Relaxed surfaces of Sr2Ir5Ga2 (R-3m)

Miller indices refer to the conventional cell with roughly a = 5.6 Å, c = 36.9 Å. A slab's termination, or an adsorbate's site, needn't be the most stable one. Unless it was free, the lattice is the bulk crystal's, which may come from another functional.

A (10-11) slab with N added as an adsorbate (16 Ga, 40 Ir, 1 N and 16 Sr atoms), relaxed in RPBE with the first 45 atoms held:
73
Lattice="11.2811 0 0 -2.8203 12.4499 0 0 0 25.0858" pbc="T T F"
Ir 5.637 12.409 6.691
Sr 2.878 10.688 6.752
Sr 8.398 10.684 6.75
Sr 2.82 6.735 6.944
Sr 8.46 6.728 6.949
Ir -0.001 8.482 7.108
Ir 5.642 8.498 7.117
Ga 8.46 2.306 7.585
Ga 2.821 2.219 7.842
Ga -0.005 10.653 8.336
Ir 1.501 4.326 8.538
Ir 4.146 4.326 8.536
Ir 7.139 4.314 8.533
Ir 9.781 4.314 8.534
Ga 5.643 10.6 8.483
Ir 7.015 0.298 8.823
Ir 9.905 0.3 8.825
Ir -0.004 6.526 8.833
Ir 5.644 6.519 8.806
Ir 1.495 0.307 8.957
Ir 4.144 0.306 8.958
Ga 0.01 2.385 9.188
Ga 5.632 2.383 9.196
Ir -1.492 8.72 9.329
Ir 1.488 8.728 9.322
Ir 4.124 8.709 9.321
Ir 7.158 8.704 9.327
Ga 2.85 10.901 9.954
Ga 8.429 10.901 9.954
Sr 2.819 6.113 10.662
Sr 8.461 6.085 10.678
Ir 0.005 4.613 10.81
Ir 5.634 4.612 10.813
Sr 8.462 2.444 10.964
Sr 2.82 2.579 11.064
Ir 0.068 0.641 11.29
Ir 5.572 0.637 11.296
Sr 0 11.149 11.522
Sr 5.64 11.284 11.622
Ir 2.815 9.114 11.776
Ir 8.468 9.115 11.773
Sr 0.001 7.615 11.923
Sr 5.641 7.643 11.908
Ga -0.03 2.826 12.632
Ga 5.672 2.826 12.632
Ir 4.316 5.004 13.247
Ir 1.338 4.996 13.253
Ir 6.966 5.036 13.275
Ir 9.959 5.03 13.269
Ga 2.8 11.326 13.383
Ga 8.482 11.331 13.388
Ir 1.489 0.976 13.633
Ir 4.157 0.975 13.635
Ir 7.019 0.939 13.808
Ir 9.905 0.946 13.805
Ga 8.458 3.087 13.836
Ir 2.833 7.207 13.754
Ir 8.457 7.181 13.828
Ir -1.336 9.378 14.059
Ir 1.318 9.388 14.052
Ir 4.328 9.421 14.068
Ir 6.968 9.408 14.068
Ga 2.83 3.081 14.228
Ga -0.001 11.501 14.729
Ga 5.646 11.503 14.961
Ir 2.834 5.254 15.479
Ir 8.464 4.946 15.576
Sr -0.026 6.971 15.64
Sr 5.681 6.994 15.645
Sr 0.027 3.039 15.826
Sr 5.625 3.05 15.832
Ir 8.467 1.681 15.906
N 8.467 3.406 16.661

A (10-11) slab with N added as an adsorbate (16 Ga, 40 Ir, 1 N and 16 Sr atoms), relaxed in RPBE with the first 45 atoms held:
73
Lattice="11.2811 0 0 -2.8203 12.4499 0 0 0 25.0858" pbc="T T F"
Ir 5.637 12.409 6.691
Sr 2.878 10.688 6.752
Sr 8.398 10.684 6.75
Sr 2.82 6.735 6.944
Sr 8.46 6.728 6.949
Ir -0.001 8.482 7.108
Ir 5.642 8.498 7.117
Ga 8.46 2.306 7.585
Ga 2.821 2.219 7.842
Ga -0.005 10.653 8.336
Ir 1.501 4.326 8.538
Ir 4.146 4.326 8.536
Ir 7.139 4.314 8.533
Ir 9.781 4.314 8.534
Ga 5.643 10.6 8.483
Ir 7.015 0.298 8.823
Ir 9.905 0.3 8.825
Ir -0.004 6.526 8.833
Ir 5.644 6.519 8.806
Ir 1.495 0.307 8.957
Ir 4.144 0.306 8.958
Ga 0.01 2.385 9.188
Ga 5.632 2.383 9.196
Ir -1.492 8.72 9.329
Ir 1.488 8.728 9.322
Ir 4.124 8.709 9.321
Ir 7.158 8.704 9.327
Ga 2.85 10.901 9.954
Ga 8.429 10.901 9.954
Sr 2.819 6.113 10.662
Sr 8.461 6.085 10.678
Ir 0.005 4.613 10.81
Ir 5.634 4.612 10.813
Sr 8.462 2.444 10.964
Sr 2.82 2.579 11.064
Ir 0.068 0.641 11.29
Ir 5.572 0.637 11.296
Sr 0 11.149 11.522
Sr 5.64 11.284 11.622
Ir 2.815 9.114 11.776
Ir 8.468 9.115 11.773
Sr 0.001 7.615 11.923
Sr 5.641 7.643 11.908
Ga -0.03 2.826 12.632
Ga 5.672 2.826 12.632
Ir 4.367 5.003 13.227
Ir 1.288 4.995 13.299
Ir 6.96 5.045 13.264
Ir 9.979 5.033 13.267
Ga 2.813 11.33 13.379
Ga 8.471 11.344 13.381
Ir 1.497 0.969 13.633
Ir 4.156 0.974 13.643
Ir 6.993 0.985 13.79
Ir 9.904 0.986 13.758
Ir 2.819 7.214 13.837
Ir 8.471 7.221 13.771
Ir 6.961 9.42 14.049
Ga 8.446 3.13 14.111
Ir -1.316 9.409 14.06
Ir 1.328 9.378 14.051
Ir 4.316 9.398 14.062
Ga 2.825 3.086 14.171
Ga 0.017 11.513 14.744
Ga 5.645 11.399 15.016
Ir 3.054 5.24 15.468
Ir 8.507 5.235 15.472
Sr 0.042 6.986 15.663
Sr -0.043 3.021 15.813
Sr 5.73 7.05 15.78
Ir 8.454 1.296 15.888
Sr 5.693 3.172 15.919
N 4.039 5.177 16.925

A (10-11) slab (16 Ga, 40 Ir and 16 Sr atoms), relaxed in RPBE with the first 45 atoms held:
72
Lattice="11.2811 0 0 -2.8203 12.4499 0 0 0 25.0858" pbc="T T F"
Ir 5.637 12.409 6.691
Sr 2.878 10.688 6.752
Sr 8.398 10.684 6.75
Sr 2.82 6.735 6.944
Sr 8.46 6.728 6.949
Ir -0.001 8.482 7.108
Ir 5.642 8.498 7.117
Ga 8.46 2.306 7.585
Ga 2.821 2.219 7.842
Ga -0.005 10.653 8.336
Ir 1.501 4.326 8.538
Ir 4.146 4.326 8.536
Ir 7.139 4.314 8.533
Ir 9.781 4.314 8.534
Ga 5.643 10.6 8.483
Ir 7.015 0.298 8.823
Ir 9.905 0.3 8.825
Ir -0.004 6.526 8.833
Ir 5.644 6.519 8.806
Ir 1.495 0.307 8.957
Ir 4.144 0.306 8.958
Ga 0.01 2.385 9.188
Ga 5.632 2.383 9.196
Ir -1.492 8.72 9.329
Ir 1.488 8.728 9.322
Ir 4.124 8.709 9.321
Ir 7.158 8.704 9.327
Ga 2.85 10.901 9.954
Ga 8.429 10.901 9.954
Sr 2.819 6.113 10.662
Sr 8.461 6.085 10.678
Ir 0.005 4.613 10.81
Ir 5.634 4.612 10.813
Sr 8.462 2.444 10.964
Sr 2.82 2.579 11.064
Ir 0.068 0.641 11.29
Ir 5.572 0.637 11.296
Sr 0 11.149 11.522
Sr 5.64 11.284 11.622
Ir 2.815 9.114 11.776
Ir 8.468 9.115 11.773
Sr 0.001 7.615 11.923
Sr 5.641 7.643 11.908
Ga -0.03 2.826 12.632
Ga 5.672 2.826 12.632
Ir 4.314 5.006 13.246
Ir 1.341 4.997 13.259
Ir 6.955 5.023 13.251
Ir 9.978 5.017 13.26
Ga 2.81 11.342 13.388
Ga 8.471 11.347 13.385
Ir 1.497 0.973 13.631
Ir 4.146 0.972 13.63
Ir 7.019 0.976 13.762
Ir 9.903 0.981 13.762
Ir 2.832 7.202 13.755
Ir 8.464 7.21 13.776
Ir 1.318 9.401 14.046
Ir 6.959 9.416 14.048
Ga 8.458 3.132 14.108
Ir -1.327 9.404 14.053
Ir 4.317 9.414 14.056
Ga 2.83 3.075 14.251
Ga 0.006 11.511 14.741
Ga 5.65 11.421 15.003
Ir 2.834 5.249 15.477
Ir 8.472 5.241 15.471
Sr 0.016 6.989 15.641
Sr 5.657 6.997 15.633
Sr -0.054 3.043 15.832
Sr 5.704 3.052 15.834
Ir 8.464 1.318 15.896

A (0001) slab (8 Ga, 20 Ir and 8 Sr atoms), relaxed in RPBE:
36
Lattice="5.6406 0 0 0 9.7697 0 0 0 27.743" pbc="T T F"
Ir 0 9.765 8.005
Sr 2.82 1.529 8.099
Sr 0 6.271 8.351
Ir 0 1.861 9.674
Ir 1.513 8.777 9.761
Ir 4.128 8.777 9.761
Ir 1.521 3.954 9.937
Ir 4.12 3.954 9.937
Ir 2.82 6.425 9.969
Ga 0 0.03 11.626
Ga 0 3.269 11.876
Ga 2.82 8.116 11.88
Sr 2.82 1.616 11.987
Ga 2.82 4.841 11.953
Sr 0 6.504 11.993
Ir 1.369 8.977 13.798
Ir 4.271 8.977 13.798
Ir 0 1.628 13.871
Ir 1.369 4.05 13.945
Ir 4.271 4.05 13.945
Ir 2.82 6.513 13.871
Sr 0 6.523 15.75
Sr 2.82 1.641 15.756
Ga 2.82 8.185 15.79
Ga 2.82 4.91 15.863
Ga 0 9.757 15.867
Ga 0 3.227 16.117
Ir 2.82 6.601 17.774
Ir 1.521 9.073 17.806
Ir 4.12 9.073 17.806
Ir 1.513 4.249 17.982
Ir 4.128 4.249 17.982
Ir 0 1.395 18.069
Sr 0 6.755 19.392
Sr 2.82 1.727 19.644
Ir 0 3.262 19.738

A (0001) slab with N added as an adsorbate (8 Ga, 20 Ir, 1 N and 8 Sr atoms), relaxed in RPBE with the first 27 atoms held:
37
Lattice="5.6406 0 0 0 9.7697 0 0 0 27.743" pbc="T T F"
Sr 2.82 1.529 6.849
Ir 0 9.765 6.755
Sr 0 6.271 7.101
Ir 0 1.861 8.424
Ir 1.513 8.777 8.511
Ir 4.128 8.777 8.511
Ir 1.521 3.954 8.687
Ir 4.12 3.954 8.687
Ir 2.82 6.425 8.719
Ga 0 0.03 10.376
Ga 0 3.269 10.626
Ga 2.82 8.116 10.63
Sr 2.82 1.616 10.737
Ga 2.82 4.841 10.703
Sr 0 6.504 10.743
Ir 1.369 8.977 12.548
Ir 4.271 8.977 12.548
Ir 0 1.628 12.621
Ir 2.82 6.513 12.621
Ir 1.369 4.05 12.695
Ir 4.271 4.05 12.695
Sr 2.82 1.641 14.506
Sr 0 6.523 14.5
Ga 2.82 8.185 14.54
Ga 2.82 4.91 14.613
Ga 0 9.757 14.617
Ga 0 3.227 14.867
Ir 2.928 6.58 16.519
Ir 1.536 9.107 16.556
Ir 4.134 9.055 16.556
Ir 1.513 4.136 16.708
Ir 4.156 4.201 16.741
Ir 0.029 1.477 16.757
Sr 0.13 6.671 18.174
Sr 2.852 1.702 18.496
Ir 0.014 3.271 18.593
N 5.629 3.277 20.301

A (0001) slab with N added as an adsorbate (8 Ga, 20 Ir, 1 N and 8 Sr atoms), relaxed in RPBE with the first 27 atoms held:
37
Lattice="5.6406 0 0 0 9.7697 0 0 0 27.743" pbc="T T F"
Sr 2.82 1.529 6.849
Ir 0 9.765 6.755
Sr 0 6.271 7.101
Ir 0 1.861 8.424
Ir 1.513 8.777 8.511
Ir 4.128 8.777 8.511
Ir 1.521 3.954 8.687
Ir 4.12 3.954 8.687
Ir 2.82 6.425 8.719
Ga 0 0.03 10.376
Ga 0 3.269 10.626
Ga 2.82 8.116 10.63
Sr 2.82 1.616 10.737
Ga 2.82 4.841 10.703
Sr 0 6.504 10.743
Ir 1.369 8.977 12.548
Ir 4.271 8.977 12.548
Ir 0 1.628 12.621
Ir 2.82 6.513 12.621
Ir 1.369 4.05 12.695
Ir 4.271 4.05 12.695
Sr 2.82 1.641 14.506
Sr 0 6.523 14.5
Ga 2.82 8.185 14.54
Ga 2.82 4.91 14.613
Ga 0 9.757 14.617
Ga 0 3.227 14.867
Ir 2.821 6.477 16.631
Ir 1.36 8.958 16.628
Ir 4.281 8.958 16.628
Ir 0 1.486 16.739
Ir 1.5 4.152 16.737
Ir 4.141 4.152 16.738
N 2.82 8.141 17.704
Sr 2.821 1.573 18.321
Sr 0 6.545 18.266
Ir 0 3.258 18.565

A (10-17) slab with N added as an adsorbate (24 Ga, 60 Ir, 1 N and 24 Sr atoms), relaxed in RPBE with the first 77 atoms held:
109
Lattice="11.2811 0 0 -2.8203 16.8007 0 0 0 26.1663" pbc="T T F"
Ga 0.002 13.43 5.959
Sr 5.64 9.56 6.544
Ga 5.634 14.213 6.543
Sr -0.004 9.554 6.568
Ir 5.634 16.741 6.663
Ga -0.041 3.668 7.413
Ga 5.674 3.667 7.415
Ir -0.013 6.281 7.584
Ir 5.654 6.273 7.596
Ir -1.484 12.242 7.556
Ir 1.483 12.24 7.559
Ir 4.225 12.236 7.568
Ir 7.052 12.238 7.565
Sr 2.746 15.381 7.571
Sr 8.53 15.378 7.566
Ir 7.065 1.627 8.119
Ir 9.846 1.623 8.111
Ir 1.529 1.802 8.373
Ir 4.118 1.793 8.364
Ir 2.828 10.153 8.367
Ir 8.452 10.157 8.358
Sr 8.456 4.721 8.624
Sr 2.828 4.85 8.557
Ir 7.151 7.912 8.945
Ir 1.504 7.907 8.975
Ir 4.137 7.916 8.962
Ir 9.77 7.906 8.965
Ga 5.64 16.292 9.033
Ga 0 16.422 8.985
Ir 0.001 13.82 9.107
Ir 5.64 13.727 9.229
Sr -0.001 10.614 9.94
Ir 0.172 3.347 10.041
Ir 5.522 3.36 10.045
Ga -0.008 5.959 9.98
Ga 5.648 6.006 10.006
Sr 5.643 10.57 9.969
Ga -0.043 0.77 10.088
Ga 5.678 0.781 10.099
Sr 2.809 12.78 10.261
Sr 8.474 12.779 10.258
Ir -1.438 15.514 10.94
Ir 1.439 15.515 10.942
Ir 4.175 15.503 10.946
Ir 7.105 15.5 10.946
Ga 2.841 7.029 11.05
Ga 8.435 7.032 11.038
Ir 2.823 9.584 10.964
Ir 8.461 9.586 10.959
Sr 8.466 1.975 11.138
Sr 2.831 1.895 11.333
Ir 1.41 4.971 11.833
Ir 4.244 4.964 11.835
Ir 7.051 4.971 11.833
Ir 9.857 4.978 11.831
Ir 0 13.371 11.833
Ir 5.641 13.371 11.833
Sr -0.01 8.047 12.333
Sr 5.636 7.967 12.528
Ga -0.021 2.913 12.616
Ga 5.666 2.91 12.629
Ir -0.002 0.358 12.702
Ir 5.64 0.356 12.707
Ir -1.439 11.227 12.725
Ir 1.438 11.229 12.726
Ir 4.176 11.243 12.72
Ir 7.107 11.24 12.72
Sr 2.808 13.964 13.409
Sr 8.472 13.963 13.406
Ir 2.648 6.595 13.625
Ir 8.58 6.582 13.621
Ga 2.863 9.172 13.578
Ga 8.423 9.161 13.567
Ga 8.454 3.936 13.66
Ga 2.828 3.983 13.686
Sr 0.001 16.129 13.726
Sr 5.638 16.173 13.697
Ir 5.613 12.971 14.436
Ir 0.009 12.864 14.544
Ga 5.634 10.424 14.633
Ir 1.334 2.047 14.695
Ir 4.335 2.049 14.688
Ir 6.952 2.041 14.701
Ir 9.96 2.035 14.705
Ga -0.013 10.301 14.683
Sr 5.644 5.222 15.04
Sr -0.011 5.093 15.11
Ir -1.304 8.149 15.308
Ir 1.288 8.136 15.294
Ir 2.836 16.578 15.31
Ir -2.794 16.697 15.37
Ir 4.252 8.297 15.542
Ir 7.029 8.301 15.543
Ir 2.836 3.684 16.084
Ir 8.448 3.68 16.073
Sr 2.711 11.348 16.082
Sr 8.509 11.33 16.084
Ir 1.484 14.475 16.125
Ir 4.195 14.517 16.115
Ir 6.823 14.442 16.234
Ir -1.178 14.468 16.202
Ga 2.856 6.274 16.261
Ga 8.426 6.274 16.256
N 8.439 15.319 16.755
Ir 5.625 9.957 17.012
Sr 2.993 0.528 17.107
Sr 8.351 0.491 17.119
Ga 5.551 12.435 17.168
Ga 0.318 13.852 18.219

A (10-17) slab (24 Ga, 60 Ir and 24 Sr atoms), relaxed in RPBE with the first 77 atoms held:
108
Lattice="11.2811 0 0 -2.8203 16.8007 0 0 0 26.1663" pbc="T T F"
Ga 0.002 13.43 5.959
Sr 5.64 9.56 6.544
Ga 5.634 14.213 6.543
Sr -0.004 9.554 6.568
Ir 5.634 16.741 6.663
Ga -0.041 3.668 7.413
Ga 5.674 3.667 7.415
Ir -0.013 6.281 7.584
Ir 5.654 6.273 7.596
Ir -1.484 12.242 7.556
Ir 1.483 12.24 7.559
Ir 4.225 12.236 7.568
Ir 7.052 12.238 7.565
Sr 2.746 15.381 7.571
Sr 8.53 15.378 7.566
Ir 7.065 1.627 8.119
Ir 9.846 1.623 8.111
Ir 1.529 1.802 8.373
Ir 4.118 1.793 8.364
Ir 2.828 10.153 8.367
Ir 8.452 10.157 8.358
Sr 8.456 4.721 8.624
Sr 2.828 4.85 8.557
Ir 7.151 7.912 8.945
Ir 1.504 7.907 8.975
Ir 4.137 7.916 8.962
Ir 9.77 7.906 8.965
Ga 5.64 16.292 9.033
Ga 0 16.422 8.985
Ir 0.001 13.82 9.107
Ir 5.64 13.727 9.229
Sr -0.001 10.614 9.94
Ir 0.172 3.347 10.041
Ir 5.522 3.36 10.045
Ga -0.008 5.959 9.98
Ga 5.648 6.006 10.006
Sr 5.643 10.57 9.969
Ga -0.043 0.77 10.088
Ga 5.678 0.781 10.099
Sr 2.809 12.78 10.261
Sr 8.474 12.779 10.258
Ir -1.438 15.514 10.94
Ir 1.439 15.515 10.942
Ir 4.175 15.503 10.946
Ir 7.105 15.5 10.946
Ga 2.841 7.029 11.05
Ga 8.435 7.032 11.038
Ir 2.823 9.584 10.964
Ir 8.461 9.586 10.959
Sr 8.466 1.975 11.138
Sr 2.831 1.895 11.333
Ir 1.41 4.971 11.833
Ir 4.244 4.964 11.835
Ir 7.051 4.971 11.833
Ir 9.857 4.978 11.831
Ir 0 13.371 11.833
Ir 5.641 13.371 11.833
Sr -0.01 8.047 12.333
Sr 5.636 7.967 12.528
Ga -0.021 2.913 12.616
Ga 5.666 2.91 12.629
Ir -0.002 0.358 12.702
Ir 5.64 0.356 12.707
Ir -1.439 11.227 12.725
Ir 1.438 11.229 12.726
Ir 4.176 11.243 12.72
Ir 7.107 11.24 12.72
Sr 2.808 13.964 13.409
Sr 8.472 13.963 13.406
Ir 2.648 6.595 13.625
Ir 8.58 6.582 13.621
Ga 2.863 9.172 13.578
Ga 8.423 9.161 13.567
Ga 8.454 3.936 13.66
Ga 2.828 3.983 13.686
Sr 0.001 16.129 13.726
Sr 5.638 16.173 13.697
Ir 5.641 13.016 14.437
Ga 5.641 10.453 14.635
Ir 0 12.923 14.56
Ir 1.318 2.035 14.69
Ir 4.33 2.036 14.7
Ir 6.952 2.03 14.72
Ir 9.964 2.026 14.704
Ga -0.001 10.323 14.684
Sr 5.645 5.217 15.041
Sr -0.008 5.091 15.11
Ir 1.293 8.14 15.293
Ir -1.298 8.15 15.301
Ir 2.83 16.589 15.309
Ir 8.45 16.593 15.298
Ir 7.026 8.308 15.541
Ir 4.264 8.312 15.55
Ir 2.832 3.66 16.083
Ir 8.447 3.669 16.071
Sr 2.754 11.362 16.101
Sr 8.532 11.356 16.098
Ir -1.486 14.505 16.108
Ir 1.486 14.504 16.111
Ir 4.231 14.508 16.101
Ir 7.055 14.511 16.098
Ga 2.863 6.272 16.252
Ga 8.425 6.274 16.25
Ir 5.646 10.004 17.006
Sr 2.824 0.385 17.1
Sr 8.461 0.385 17.124
Ga 5.647 12.528 17.118
Ga -0.002 13.286 17.681
